Relaxed structures: P63/mmc WSe2(0001) on P-3m1 SnS2(0001)

4 cells of WSe2(0001) on 3 of SnS2(0001), with [2-1-10] along [1-100]; the film is strained by −3.8% and −3.8% in the plane and +2.5% along its normal. The learned potential PET-MAD placed the film on the substrate, for up to three pairs of terminations. DFT then relaxed up to 6 Å on each side of the interface, with the rest of the substrate held and the rest of the film rigid, and the same atoms of each slab alone.

The interface (24 S, 32 Se, 12 Sn and 16 W atoms), relaxed in r2SCAN+rVV10:
84
Lattice="0 6.3461 0 -5.4959 -3.1731 0 0 0 61.44" pbc="T T F"
S -3.662 -2.113 6.847
S -5.494 1.06 6.847
S -1.83 1.06 6.847
Sn -5.494 -3.17 8.312
Sn -3.662 0.003 8.312
Sn -1.83 3.176 8.312
S -1.832 -1.055 9.775
S -3.664 2.118 9.775
S 0 2.118 9.775
S -3.664 -2.115 12.772
S -1.832 1.058 12.772
S 0 4.231 12.772
Sn -3.664 0 14.236
Sn 0 0 14.236
Sn -1.832 3.173 14.236
S -1.832 -1.058 15.699
S -3.664 2.115 15.699
S 0 2.115 15.699
S -3.664 -2.115 18.7
S -1.832 1.058 18.7
S 0 4.231 18.7
Sn -3.664 0 20.164
Sn 0 0 20.164
Sn -1.832 3.173 20.164
S -1.832 -1.058 21.627
S -3.664 2.115 21.627
S 0 2.115 21.627
S -5.479 1.046 24.606
S -1.821 1.059 24.606
S -3.64 4.23 24.607
Sn -3.646 -0.003 26.073
Sn -5.478 3.169 26.054
Sn -1.814 3.168 26.074
S -5.479 -1.075 27.532
S -3.657 2.116 27.535
S -1.803 5.292 27.53
Se -5.324 0.004 30.929
Se -2.57 1.579 30.927
Se -5.326 3.169 30.92
Se -2.584 4.75 30.931
W -4.414 -1.59 32.639
W -1.66 -0.009 32.639
W -4.406 1.586 32.638
W -1.66 3.168 32.641
Se -5.324 -0.001 34.353
Se -2.575 1.58 34.352
Se -5.326 3.168 34.352
Se -2.58 4.754 34.352
Se -4.407 -1.585 37.651
Se -1.659 0.001 37.651
Se -4.407 1.588 37.651
Se -1.659 3.174 37.651
W -5.322 0.001 39.365
W -2.574 1.588 39.365
W -5.322 3.174 39.365
W -2.574 4.761 39.365
Se -4.406 -1.585 41.079
Se -1.658 0.002 41.079
Se -4.406 1.588 41.079
Se -1.658 3.175 41.079
Se -5.322 -0.004 44.364
Se -2.574 1.583 44.364
Se -5.322 3.17 44.364
Se -2.574 4.756 44.364
W -4.408 -1.589 46.077
W -1.66 -0.003 46.077
W -4.408 1.584 46.077
W -1.66 3.17 46.077
Se -5.322 -0.004 47.791
Se -2.574 1.583 47.791
Se -5.322 3.17 47.791
Se -2.574 4.756 47.791
Se -4.396 -1.587 51.14
Se -1.648 0 51.14
Se -4.396 1.586 51.14
Se -1.648 3.173 51.14
W -5.311 0 52.852
W -2.563 1.587 52.852
W -5.311 3.173 52.852
W -2.563 4.76 52.852
Se -4.392 -1.586 54.569
Se -1.644 0 54.569
Se -4.392 1.587 54.569
Se -1.644 3.173 54.569

The strained slab of P63/mmc WSe2(0001) alone (32 Se and 16 W atoms), relaxed in r2SCAN+rVV10:
48
Lattice="0 6.3461 0 -5.4959 -3.1731 0 0 0 38.4" pbc="T T F"
Se -5.316 -0.003 7.374
Se -2.568 1.584 7.373
Se -5.316 3.17 7.374
Se -2.568 4.756 7.373
W -4.399 -1.59 9.086
W -1.652 -0.003 9.085
W -4.399 1.583 9.085
W -1.652 3.17 9.085
Se -5.316 -0.003 10.799
Se -2.567 1.583 10.799
Se -5.316 3.17 10.799
Se -2.567 4.757 10.799
Se -4.405 -1.587 14.129
Se -1.657 0 14.129
Se -4.405 1.586 14.129
Se -1.657 3.173 14.129
W -5.32 -0.001 15.843
W -2.572 1.586 15.843
W -5.32 3.172 15.843
W -2.572 4.759 15.843
Se -4.404 -1.586 17.557
Se -1.657 0 17.557
Se -4.404 1.587 17.557
Se -1.657 3.173 17.557
Se -5.321 -0.005 20.843
Se -2.573 1.581 20.843
Se -5.321 3.168 20.843
Se -2.573 4.755 20.843
W -4.406 -1.591 22.556
W -1.658 -0.005 22.556
W -4.406 1.582 22.556
W -1.658 3.168 22.556
Se -5.32 -0.005 24.269
Se -2.572 1.581 24.269
Se -5.32 3.168 24.269
Se -2.572 4.755 24.269
Se -4.395 -1.589 27.619
Se -1.647 -0.002 27.619
Se -4.395 1.584 27.619
Se -1.647 3.171 27.619
W -5.309 -0.001 29.331
W -2.561 1.585 29.331
W -5.309 3.172 29.331
W -2.561 4.758 29.331
Se -4.39 -1.588 31.048
Se -1.642 -0.001 31.048
Se -4.39 1.585 31.048
Se -1.642 3.172 31.048
